Relaxed point defects in P7As4 (C2/c)

Each is one defect in a periodic cell, named by the atoms that it adds and removes. Nearby atoms may have rearranged, and its site needn't be the most stable one. Unless it was free, the lattice is the bulk crystal's, which may come from another functional.

One interstitial As atom (As33P56, charge -3), loosely relaxed in r2SCAN+rVV10:
89
Lattice="0 -9.5945 0 -9.7685 0 0.0213 -3.3772 0 -21.99" pbc="T T T"
As -6.042 -0.881 -21.277
As -10.849 -5.868 -21.135
P -8.348 -3.468 -21.025
P -3.689 -8.082 -20.938
P -5.866 -8.215 -20.583
P -3.292 -5.981 -20.381
P -8.173 -1.319 -20.449
P -10.437 -3.686 -20.346
P -7.014 -4.731 -19.71
As -9.544 -7.382 -19.579
As -4.57 -2.218 -19.577
P -12.373 -9.341 -19.386
P -8.207 -5.934 -18.268
P -6.224 -3.233 -18.256
As -6.128 -8.377 -18.232
As -7.606 -1.38 -18.196
P -11.296 -7.98 -18.059
As -2.818 -6.028 -18.097
As -10.215 -4.019 -18.004
P -4.18 -0.472 -18.025
P -5.056 -6.376 -17.617
P -10.127 -1.685 -17.608
As -12.336 -2.641 -17.543
P -4.798 -6.46 -15.478
P -9.677 -1.557 -15.457
P -8.341 -7.749 -14.963
P -10.861 -5.214 -14.97
P -3.574 -2.991 -14.955
As -4.229 -8.648 -14.912
As -6.935 -5.854 -14.863
As -9.031 -3.72 -14.877
As -11.862 -1.112 -14.854
P -6.051 -0.561 -14.86
As -10.075 -6.944 -13.59
P -2.617 -4.43 -13.562
P -7.522 -9.217 -13.504
As -5.218 -2.197 -13.377
P -4.189 -8.208 -12.597
P -9.06 -3.399 -12.55
P -6.582 -5.886 -12.546
P -11.475 -1.091 -12.543
P -6.318 -8.016 -12.004
P -11.21 -3.24 -12.025
As -8.8 -5.619 -11.824
As -3.901 -0.783 -11.752
As -4.43 -3.898 -10.281
As -9.35 -8.696 -10.231
P -6.908 -1.469 -10.056
P -2.039 -6.299 -10.045
P -1.781 -8.428 -9.477
P -4.174 -6.097 -9.473
P -6.64 -3.607 -9.529
P -9.047 -1.314 -9.477
As -3.126 -2.505 -8.556
As -8.032 -7.328 -8.497
P -10.612 -5.079 -8.521
P -5.74 -0.261 -8.528
As -1.386 -8.42 -7.178
As -4.175 -5.693 -7.168
As -6.25 -3.624 -7.238
As -9.071 -0.937 -7.167
P -7.224 -9.035 -7.102
P -9.733 -6.524 -7.088
P -2.32 -4.202 -7.145
P -4.833 -1.726 -7.132
P -3.532 -7.837 -6.578
P -8.387 -3.077 -6.603
P -7.976 -3.125 -4.475
P -3.202 -7.787 -4.426
P -9.106 -9.097 -3.878
P -1.745 -1.824 -3.898
As -7.267 -1.013 -3.876
As -5.385 -8.208 -3.777
As -2.732 -5.583 -3.828
As -10.087 -3.716 -3.802
P -6.808 -6.356 -3.699
P -4.545 -4.097 -3.708
P -0.807 -0.38 -2.521
As -8.439 -7.41 -2.376
As -3.46 -2.467 -2.398
P -5.929 -4.961 -2.217
P -7.269 -1.385 -1.561
P -4.897 -8.362 -1.506
P -2.553 -6.046 -1.534
P -9.695 -3.696 -1.507
P -9.387 -1.583 -0.978
P -4.655 -6.254 -0.852
As -7.064 -8.785 -0.721
As -2.149 -3.869 -0.729

One interstitial As atom (As33P56, charge -2, atomic moments summing to 0.5 μB), relaxed in r2SCAN+rVV10:
89
Lattice="0 -9.5945 0 -9.7685 0 0.0213 -3.3772 0 -21.99" pbc="T T T"
As -6.051 -0.885 -21.298
As -10.841 -5.87 -21.165
P -8.37 -3.482 -21.063
P -3.677 -8.092 -20.975
P -5.854 -8.217 -20.606
P -8.207 -1.325 -20.526
P -3.283 -5.994 -20.412
P -10.448 -3.696 -20.355
P -7.026 -4.723 -19.731
As -9.517 -7.395 -19.635
As -4.625 -2.198 -19.567
P -12.364 -9.371 -19.437
As -6.116 -8.344 -18.262
P -8.214 -5.942 -18.294
P -6.288 -3.219 -18.262
As -7.664 -1.349 -18.269
P -11.249 -8.029 -18.117
As -12.552 -6.088 -18.118
As -10.22 -4.065 -18.01
P -4.166 -0.452 -18.043
P -5.029 -6.37 -17.629
As -12.31 -2.632 -17.563
P -10.084 -1.732 -17.601
P -4.78 -6.449 -15.488
P -9.639 -1.587 -15.453
P -8.347 -7.72 -14.967
P -10.88 -5.208 -14.957
As -4.187 -8.612 -14.88
As -6.924 -5.848 -14.887
As -9.032 -3.743 -14.872
P -3.54 -2.943 -14.938
As -11.834 -1.093 -14.874
P -6.027 -0.492 -14.901
As -10.073 -6.926 -13.579
P -7.509 -9.193 -13.524
P -2.618 -4.413 -13.547
As -5.229 -2.146 -13.426
P -4.189 -8.196 -12.564
P -6.568 -5.869 -12.566
P -9.06 -3.403 -12.552
P -11.453 -1.074 -12.543
P -6.324 -7.995 -12.005
P -11.202 -3.217 -12.011
As -8.778 -5.612 -11.821
As -3.886 -0.788 -11.778
As -9.357 -8.685 -10.201
As -4.433 -3.882 -10.247
P -2.045 -6.298 -10.014
P -6.92 -1.46 -10.033
P -1.789 -8.425 -9.451
P -4.181 -6.084 -9.457
P -6.648 -3.597 -9.517
P -9.055 -1.299 -9.454
As -8.041 -7.34 -8.461
P -10.629 -5.087 -8.482
As -3.134 -2.529 -8.506
P -5.744 -0.269 -8.501
As -1.389 -8.424 -7.152
As -6.259 -3.623 -7.225
P -7.225 -9.046 -7.071
P -9.75 -6.543 -7.055
As -4.182 -5.704 -7.148
P -2.338 -4.229 -7.096
P -4.852 -1.743 -7.101
As -9.065 -0.931 -7.141
P -8.386 -3.072 -6.575
P -3.529 -7.836 -6.544
P -3.188 -7.792 -4.396
P -7.962 -3.125 -4.449
P -9.119 -9.111 -3.882
P -1.741 -1.839 -3.906
As -5.37 -8.232 -3.766
As -2.721 -5.593 -3.804
As -10.078 -3.724 -3.793
As -7.272 -1.012 -3.848
P -6.8 -6.384 -3.716
P -4.542 -4.119 -3.725
P -0.824 -0.386 -2.524
As -8.445 -7.415 -2.393
As -3.467 -2.483 -2.42
P -5.933 -4.978 -2.238
P -4.906 -8.364 -1.49
P -2.567 -6.041 -1.511
P -9.704 -3.697 -1.496
P -7.283 -1.383 -1.539
P -9.405 -1.583 -0.978
P -4.674 -6.253 -0.846
As -7.083 -8.773 -0.722
As -2.161 -3.863 -0.727

One interstitial P atom (As32P57, charge +1), loosely relaxed in r2SCAN+rVV10:
89
Lattice="0 -9.5945 0 -9.7685 0 0.0213 -3.3772 0 -21.99" pbc="T T T"
P -3.33 -8.41 -21.18
As -10.669 -5.864 -21.173
As -5.868 -1.314 -21.093
P -8.428 -3.421 -20.781
P -5.503 -8.612 -20.737
P -12.924 -6.253 -20.665
P -10.596 -3.611 -20.46
P -8.15 -1.28 -20.483
P -5.954 -5.571 -19.56
P -12.021 -9.541 -19.54
As -9.487 -7.072 -19.279
As -4.742 -2.467 -19.097
P -7.54 -4.316 -18.857
As -5.634 -8.875 -18.429
As -2.905 -6.21 -18.373
P -11.263 -8.042 -18.08
As -10.911 -3.783 -18.133
As -8.085 -0.962 -18.14
P -3.764 -0.592 -18.065
P -5.138 -6.662 -17.853
P -9.14 -5.32 -17.733
P -6.617 -2.751 -17.606
P -10.195 -1.666 -17.545
P -4.98 -6.271 -15.675
P -9.784 -1.554 -15.423
As -4.163 -8.41 -15.033
P -8.476 -7.684 -14.985
As -7.123 -5.77 -14.997
P -3.526 -2.838 -14.952
P -6.013 -0.287 -15.037
P -11.012 -5.159 -14.886
As -9.17 -3.682 -14.799
As -11.906 -0.962 -14.77
P -7.481 -9.084 -13.588
As -5.255 -1.983 -13.61
As -10.144 -6.873 -13.529
P -2.719 -4.314 -13.5
P -4.165 -8.022 -12.699
P -6.597 -5.711 -12.712
P -9.157 -3.318 -12.5
P -11.514 -1 -12.486
P -6.288 -7.821 -12.122
P -11.298 -3.139 -11.94
As -3.971 -0.623 -11.864
As -8.773 -5.54 -11.835
As -9.245 -8.656 -10.236
As -4.432 -3.816 -10.21
P -1.969 -6.191 -10.076
P -6.925 -1.475 -9.982
P -1.713 -8.341 -9.621
P -4.113 -6.043 -9.528
P -6.648 -3.615 -9.485
P -9.062 -1.264 -9.444
P -10.578 -5.055 -8.471
As -7.996 -7.344 -8.434
As -3.142 -2.523 -8.425
P -5.742 -0.304 -8.443
As -1.378 -8.442 -7.327
As -4.152 -5.741 -7.196
As -6.271 -3.669 -7.183
P -9.751 -6.574 -7.072
P -2.32 -4.262 -7.081
As -9.077 -0.929 -7.118
P -7.23 -9.062 -7.035
P -4.881 -1.79 -7.029
P -3.496 -7.906 -6.651
P -8.399 -3.073 -6.554
P -3.01 -8.037 -4.539
P -7.986 -3.083 -4.417
P -6.542 -6.797 -3.876
As -2.287 -5.947 -3.903
P -4.149 -4.473 -3.879
As -5.105 -8.683 -3.842
As -7.545 -0.899 -3.759
As -10.138 -3.585 -3.741
P -1.821 -1.752 -3.685
P -9.369 -9.031 -3.636
P -5.593 -5.368 -2.49
As -3.457 -2.801 -2.378
As -8.235 -7.427 -2.349
P -0.974 -0.353 -2.19
P -2.261 -6.352 -1.598
P -4.689 -8.689 -1.544
P -9.67 -3.728 -1.466
P -7.358 -1.402 -1.482
P -4.375 -6.578 -1.009
P -9.46 -1.625 -0.801
As -6.89 -8.835 -0.713
As -2.068 -4.173 -0.735

One interstitial P atom (As32P57, charge +3), loosely relaxed in r2SCAN+rVV10:
89
Lattice="0 -9.5945 0 -9.7685 0 0.0213 -3.3772 0 -21.99" pbc="T T T"
P -3.394 -9.234 -21.668
As -6.183 -1.277 -21.363
P -5.424 -8.758 -20.894
P -8.685 -3.257 -20.879
As -10.705 -5.761 -20.763
P -8.292 -1.147 -20.429
P -3.172 -6.249 -20.335
P -10.781 -3.448 -20.312
P -11.954 -0.396 -19.952
As -4.844 -2.68 -19.699
P -7.566 -4.418 -19.285
P -12.511 -8.003 -19.087
As -4.9 -8.791 -18.555
As -9.701 -6.777 -18.639
P -3.558 -1.236 -18.44
As -7.648 -0.991 -18.193
As -3.363 -5.458 -18.073
As -10.762 -3.387 -17.964
P -6.446 -3.009 -18.049
P -5.42 -6.499 -17.565
P -8.949 -4.836 -17.646
P -9.853 -1.282 -17.415
P -11.59 -7.182 -17.286
P -4.955 -6.486 -15.476
P -9.651 -1.494 -15.264
As -4.207 -8.655 -14.936
P -8.432 -7.763 -14.867
P -10.819 -5.168 -14.85
P -3.494 -2.912 -14.92
P -6.077 -0.498 -14.91
As -7.068 -5.871 -14.784
As -8.975 -3.672 -14.693
As -11.844 -1.03 -14.73
P -7.498 -9.208 -13.454
As -10.121 -6.926 -13.459
P -2.62 -4.388 -13.518
As -5.213 -2.164 -13.504
P -4.131 -8.195 -12.625
P -6.574 -5.846 -12.508
P -9.096 -3.38 -12.376
P -11.478 -1.072 -12.431
P -6.25 -7.978 -12.009
P -11.259 -3.212 -11.907
As -3.931 -0.775 -11.778
As -8.781 -5.626 -11.719
As -9.21 -8.699 -10.19
As -4.437 -3.854 -10.177
P -1.943 -6.217 -10.064
P -6.927 -1.547 -9.929
P -1.686 -8.37 -9.616
P -4.095 -6.087 -9.542
P -6.652 -3.685 -9.428
P -9.068 -1.319 -9.414
P -10.563 -5.074 -8.455
As -7.964 -7.38 -8.394
As -3.15 -2.557 -8.393
P -5.749 -0.367 -8.394
As -1.343 -8.461 -7.327
As -4.146 -5.785 -7.224
P -9.729 -6.589 -7.056
P -2.315 -4.3 -7.068
As -6.267 -3.74 -7.126
As -9.101 -0.979 -7.087
P -7.242 -9.118 -6.999
P -4.884 -1.847 -6.98
P -3.479 -7.942 -6.682
P -8.406 -3.127 -6.495
P -3.022 -7.961 -4.561
P -7.91 -3.045 -4.372
P -6.584 -6.712 -3.999
As -2.365 -5.832 -3.969
P -4.266 -4.437 -4.013
P -1.792 -1.86 -3.975
P -9.362 -8.943 -3.895
As -5.141 -8.598 -3.923
As -7.548 -0.823 -3.83
As -10.017 -3.6 -3.565
P -5.694 -5.286 -2.573
As -3.561 -2.675 -2.648
P -1.181 -0.204 -2.625
As -8.342 -7.301 -2.543
P -2.365 -6.23 -1.66
P -4.782 -8.577 -1.614
P -7.48 -1.224 -1.529
P -9.871 -3.553 -1.227
P -4.478 -6.478 -1.077
P -9.687 -1.317 -1.138
As -7.011 -8.628 -0.819
As -2.363 -4.019 -0.85

One interstitial P atom (As32P57, charge -1), relaxed in r2SCAN+rVV10:
89
Lattice="0 -9.5945 0 -9.7685 0 0.0213 -3.3772 0 -21.99" pbc="T T T"
As -10.867 -5.818 -21.217
P -8.425 -3.26 -21.161
As -6.094 -0.757 -21.23
P -3.657 -8.051 -20.838
P -8.305 -1.134 -20.559
P -5.838 -8.14 -20.484
P -3.324 -5.916 -20.432
P -10.502 -3.642 -20.447
As -9.194 -7.177 -19.85
P -7.022 -4.363 -19.816
As -4.816 -2.056 -19.448
P -12.437 -9.149 -19.129
P -8.266 -5.594 -18.485
As -6.061 -8.421 -18.184
As -10.238 -4.307 -18.213
P -6.498 -3.004 -18.207
As -8.016 -1.215 -18.24
As -3.124 -5.728 -18.096
P -4.275 -0.377 -17.967
P -9.779 -7.755 -17.655
P -10.124 -2.008 -17.65
P -5.295 -6.323 -17.552
P -11.877 -7.769 -17.496
P -9.738 -1.779 -15.516
P -4.912 -6.529 -15.424
P -3.505 -3.011 -14.978
P -10.896 -5.353 -14.936
As -9.051 -3.886 -14.885
As -11.871 -1.13 -14.91
As -4.29 -8.69 -14.821
P -8.466 -7.962 -14.79
As -7.062 -6.076 -14.77
P -6.136 -0.552 -14.834
P -2.607 -4.466 -13.558
As -10.177 -7.041 -13.469
As -5.206 -2.269 -13.535
P -7.568 -9.368 -13.331
P -9.055 -3.487 -12.576
P -11.456 -1.123 -12.605
P -4.249 -8.296 -12.51
P -6.645 -6.014 -12.481
P -11.19 -3.247 -12.042
P -6.366 -8.13 -11.879
As -8.849 -5.676 -11.764
As -3.881 -0.916 -11.822
As -9.337 -8.72 -10.19
As -4.401 -3.968 -10.232
P -2.051 -6.378 -9.977
P -6.865 -1.518 -10.042
P -6.612 -3.652 -9.516
P -9.002 -1.339 -9.475
P -1.769 -8.505 -9.431
P -4.183 -6.161 -9.424
As -3.11 -2.632 -8.477
P -5.688 -0.33 -8.511
As -8.03 -7.39 -8.444
P -10.634 -5.177 -8.436
As -6.226 -3.671 -7.228
As -9.007 -0.98 -7.163
P -7.171 -9.102 -7.085
As -1.369 -8.519 -7.131
As -4.193 -5.795 -7.113
P -2.344 -4.327 -7.052
P -4.822 -1.802 -7.091
P -9.741 -6.634 -7.018
P -8.348 -3.117 -6.579
P -3.504 -7.92 -6.518
P -7.902 -3.124 -4.459
P -3.136 -7.852 -4.377
P -1.655 -1.827 -3.979
P -9.084 -9.08 -3.923
As -7.24 -0.987 -3.887
P -6.726 -6.391 -3.778
As -2.62 -5.653 -3.831
P -4.426 -4.145 -3.818
As -10.015 -3.716 -3.816
As -5.311 -8.247 -3.716
P -0.782 -0.367 -2.57
As -8.409 -7.363 -2.454
As -3.397 -2.478 -2.529
P -5.864 -4.936 -2.34
P -7.247 -1.324 -1.566
P -2.51 -6.021 -1.523
P -9.639 -3.673 -1.528
P -4.886 -8.291 -1.438
P -9.365 -1.55 -1.013
P -4.632 -6.157 -0.887
As -2.09 -3.829 -0.803
As -7.086 -8.708 -0.738

One interstitial P atom (As32P57, charge -3), relaxed in r2SCAN+rVV10:
89
Lattice="0 -9.5945 0 -9.7685 0 0.0213 -3.3772 0 -21.99" pbc="T T T"
As -5.989 -0.943 -21.29
As -10.793 -5.927 -21.116
P -8.304 -3.497 -20.999
P -3.633 -8.152 -20.899
P -5.811 -8.305 -20.529
P -3.244 -6.043 -20.381
P -10.402 -3.728 -20.363
P -8.099 -1.361 -20.392
P -6.974 -4.776 -19.698
As -4.494 -2.275 -19.681
As -9.478 -7.395 -19.51
P -12.258 -9.365 -19.363
P -6.095 -3.274 -18.295
As -6.035 -8.566 -18.192
P -8.199 -5.889 -18.221
As -7.511 -1.465 -18.154
As -2.827 -6.046 -18.084
P -11.257 -7.969 -18.008
As -10.24 -4.044 -18.008
P -4.028 -0.64 -18.033
P -5.067 -6.461 -17.662
P -10.293 -1.711 -17.604
P -12.248 -2.66 -17.546
P -4.833 -6.423 -15.523
P -9.707 -1.507 -15.469
P -3.552 -2.854 -15.081
P -8.391 -7.713 -14.985
P -10.861 -5.13 -15.02
As -4.287 -8.604 -14.917
As -6.981 -5.83 -14.91
As -9.026 -3.644 -14.876
P -6.097 -0.511 -14.867
As -11.852 -0.984 -14.816
P -2.657 -4.331 -13.676
As -10.129 -6.882 -13.633
P -7.58 -9.179 -13.517
As -5.237 -2.163 -13.427
P -4.237 -8.17 -12.604
P -6.618 -5.843 -12.588
P -9.099 -3.35 -12.547
P -11.508 -1.041 -12.521
P -11.26 -3.201 -12.072
P -6.369 -7.968 -12.027
As -8.838 -5.586 -11.865
As -3.968 -0.758 -11.786
As -4.47 -3.877 -10.304
As -9.393 -8.669 -10.243
P -2.091 -6.273 -10.053
P -6.958 -1.429 -10.073
P -6.681 -3.569 -9.56
P -1.821 -8.4 -9.483
P -4.223 -6.069 -9.474
P -9.091 -1.28 -9.468
As -3.178 -2.498 -8.562
As -8.078 -7.309 -8.505
P -10.667 -5.058 -8.523
P -5.781 -0.236 -8.539
As -6.292 -3.596 -7.271
As -1.419 -8.397 -7.187
As -4.221 -5.677 -7.161
As -9.094 -0.91 -7.154
P -7.255 -9.005 -7.104
P -9.777 -6.502 -7.093
P -2.372 -4.188 -7.142
P -4.881 -1.706 -7.142
P -3.558 -7.816 -6.571
P -8.418 -3.059 -6.604
P -7.968 -3.137 -4.485
P -3.207 -7.801 -4.423
P -1.727 -1.839 -3.861
As -7.258 -1.023 -3.885
P -9.09 -9.096 -3.838
As -2.716 -5.611 -3.807
As -10.072 -3.732 -3.796
As -5.381 -8.223 -3.748
P -4.526 -4.122 -3.668
P -6.799 -6.371 -3.641
P -0.779 -0.403 -2.483
As -3.43 -2.502 -2.353
As -8.412 -7.435 -2.305
P -5.896 -4.986 -2.165
P -7.228 -1.417 -1.572
P -4.859 -8.395 -1.487
P -2.515 -6.087 -1.518
P -9.652 -3.729 -1.506
P -9.338 -1.619 -0.966
P -4.61 -6.293 -0.817
As -7.018 -8.833 -0.689
As -2.099 -3.915 -0.709

One interstitial P atom (As32P57, charge +2, atomic moments summing to 0.5 μB), loosely relaxed in r2SCAN+rVV10:
89
Lattice="0 -9.5945 0 -9.7685 0 0.0213 -3.3772 0 -21.99" pbc="T T T"
P -3.413 -9.21 -21.644
As -6.152 -1.304 -21.355
P -8.689 -3.297 -20.907
P -5.437 -8.784 -20.826
As -10.751 -5.775 -20.779
P -8.28 -1.192 -20.461
P -3.214 -6.263 -20.315
P -10.779 -3.467 -20.304
P -11.927 -0.38 -19.969
As -4.815 -2.743 -19.73
P -7.538 -4.468 -19.344
P -12.554 -8.032 -19.066
As -9.705 -6.813 -18.692
As -4.92 -8.862 -18.473
P -3.494 -1.311 -18.484
As -7.634 -1.024 -18.227
As -3.385 -5.449 -18.061
P -6.432 -3.048 -18.097
As -10.726 -3.437 -17.955
P -8.905 -4.897 -17.695
P -5.443 -6.461 -17.616
P -9.83 -1.332 -17.448
P -11.575 -7.199 -17.316
P -4.941 -6.45 -15.51
P -9.626 -1.493 -15.288
As -4.25 -8.61 -14.969
P -3.462 -2.872 -14.96
P -8.408 -7.737 -14.875
P -10.799 -5.144 -14.869
P -6.094 -0.472 -14.923
As -7.033 -5.853 -14.773
As -11.815 -0.993 -14.775
As -8.952 -3.655 -14.712
P -2.6 -4.352 -13.551
P -7.51 -9.199 -13.454
As -10.106 -6.901 -13.479
As -5.196 -2.146 -13.546
P -4.151 -8.177 -12.654
P -6.572 -5.851 -12.497
P -11.465 -1.045 -12.47
P -9.086 -3.365 -12.395
P -6.26 -7.988 -12
P -11.249 -3.181 -11.933
As -3.919 -0.757 -11.818
As -8.781 -5.608 -11.726
As -9.229 -8.712 -10.178
As -4.452 -3.865 -10.161
P -1.959 -6.228 -10.06
P -6.933 -1.558 -9.918
P -1.702 -8.378 -9.592
P -4.105 -6.095 -9.517
P -6.663 -3.691 -9.396
P -9.072 -1.328 -9.395
P -10.574 -5.082 -8.454
As -7.97 -7.382 -8.398
As -3.151 -2.562 -8.39
P -5.75 -0.37 -8.391
As -1.35 -8.462 -7.304
As -4.155 -5.788 -7.2
P -9.731 -6.59 -7.055
P -2.321 -4.306 -7.061
As -6.266 -3.732 -7.095
As -9.096 -0.976 -7.07
P -7.24 -9.113 -6.998
P -4.88 -1.84 -6.973
P -3.482 -7.94 -6.66
P -8.405 -3.118 -6.464
P -3.032 -7.957 -4.539
P -7.918 -3.026 -4.339
P -6.598 -6.693 -3.983
P -4.27 -4.435 -4.003
P -1.8 -1.843 -3.958
P -9.372 -8.921 -3.873
As -5.153 -8.58 -3.904
As -2.37 -5.831 -3.949
As -7.558 -0.801 -3.806
As -10.03 -3.586 -3.549
P -5.693 -5.278 -2.557
As -3.57 -2.671 -2.638
P -1.188 -0.19 -2.606
As -8.347 -7.286 -2.515
P -4.788 -8.574 -1.599
P -2.367 -6.228 -1.641
P -7.489 -1.207 -1.507
P -9.886 -3.529 -1.213
P -4.48 -6.478 -1.062
P -9.696 -1.29 -1.111
As -7.015 -8.612 -0.791
As -2.377 -4.014 -0.837

P in place of one As atom (As31P57, charge -1, atomic moments summing to 0.4 μB), relaxed in r2SCAN+rVV10:
88
Lattice="0 -9.5945 0 -9.7685 0 0.0213 -3.3772 0 -21.99" pbc="T T T"
As -10.888 -5.606 -21.177
As -6.055 -0.959 -21.176
P -3.492 -8.137 -21.112
P -8.59 -3.144 -20.888
P -5.609 -8.359 -20.486
P -3.327 -6.014 -20.55
P -10.723 -3.398 -20.398
P -8.274 -1.036 -20.397
P -12.063 -9.305 -19.577
As -9.593 -6.907 -19.415
As -4.783 -2.27 -19.408
P -7.424 -4.301 -19.332
P -5.504 -8.779 -18.345
As -3.068 -6.037 -18.239
P -3.791 -0.524 -18.18
P -11.318 -7.825 -18.117
As -10.78 -3.75 -18.091
As -7.962 -0.943 -18.072
P -8.917 -5.183 -17.987
P -6.54 -2.838 -17.944
P -5.212 -6.717 -17.687
P -10.096 -1.623 -17.51
P -4.87 -6.574 -15.54
P -9.708 -1.695 -15.373
P -5.99 -0.513 -14.953
As -4.133 -8.652 -14.878
P -8.409 -7.842 -14.944
As -7.002 -5.953 -14.905
P -10.913 -5.341 -14.899
P -3.479 -3.021 -14.94
As -9.073 -3.85 -14.801
As -11.839 -1.14 -14.737
As -5.215 -2.228 -13.558
P -7.477 -9.279 -13.531
As -10.094 -7.05 -13.507
P -2.648 -4.511 -13.522
P -4.166 -8.272 -12.563
P -6.57 -5.929 -12.606
P -9.107 -3.489 -12.494
P -11.492 -1.198 -12.438
P -6.301 -8.054 -12.026
P -11.252 -3.344 -11.937
As -8.76 -5.707 -11.792
As -3.951 -0.882 -11.778
As -9.264 -8.768 -10.196
As -4.428 -3.943 -10.191
P -1.965 -6.315 -10.041
P -6.902 -1.576 -9.961
P -1.714 -8.455 -9.518
P -4.103 -6.154 -9.46
P -6.631 -3.71 -9.415
P -9.038 -1.377 -9.406
As -7.965 -7.405 -8.458
P -10.552 -5.124 -8.489
As -3.113 -2.582 -8.468
P -5.717 -0.362 -8.452
As -1.324 -8.482 -7.226
P -9.685 -6.596 -7.072
As -4.108 -5.78 -7.147
P -2.267 -4.288 -7.094
As -6.22 -3.711 -7.118
As -9.048 -0.994 -7.096
P -7.198 -9.108 -7.04
P -4.817 -1.815 -7.039
P -3.451 -7.93 -6.573
P -8.352 -3.116 -6.49
P -3.005 -7.953 -4.446
P -7.983 -3.051 -4.349
P -6.547 -6.679 -3.923
As -2.34 -5.822 -3.872
P -4.188 -4.337 -3.914
As -5.122 -8.559 -3.799
P -1.821 -1.65 -3.755
As -7.515 -0.853 -3.762
P -9.334 -8.967 -3.735
As -10.153 -3.501 -3.709
As -8.296 -7.294 -2.466
P -5.66 -5.208 -2.537
As -3.502 -2.628 -2.449
P -0.994 -0.207 -2.297
P -2.35 -6.165 -1.558
P -4.774 -8.495 -1.499
P -7.415 -1.248 -1.461
P -9.744 -3.552 -1.424
P -4.472 -6.378 -1.002
P -9.528 -1.435 -0.827
As -6.996 -8.651 -0.745
As -2.164 -3.962 -0.741
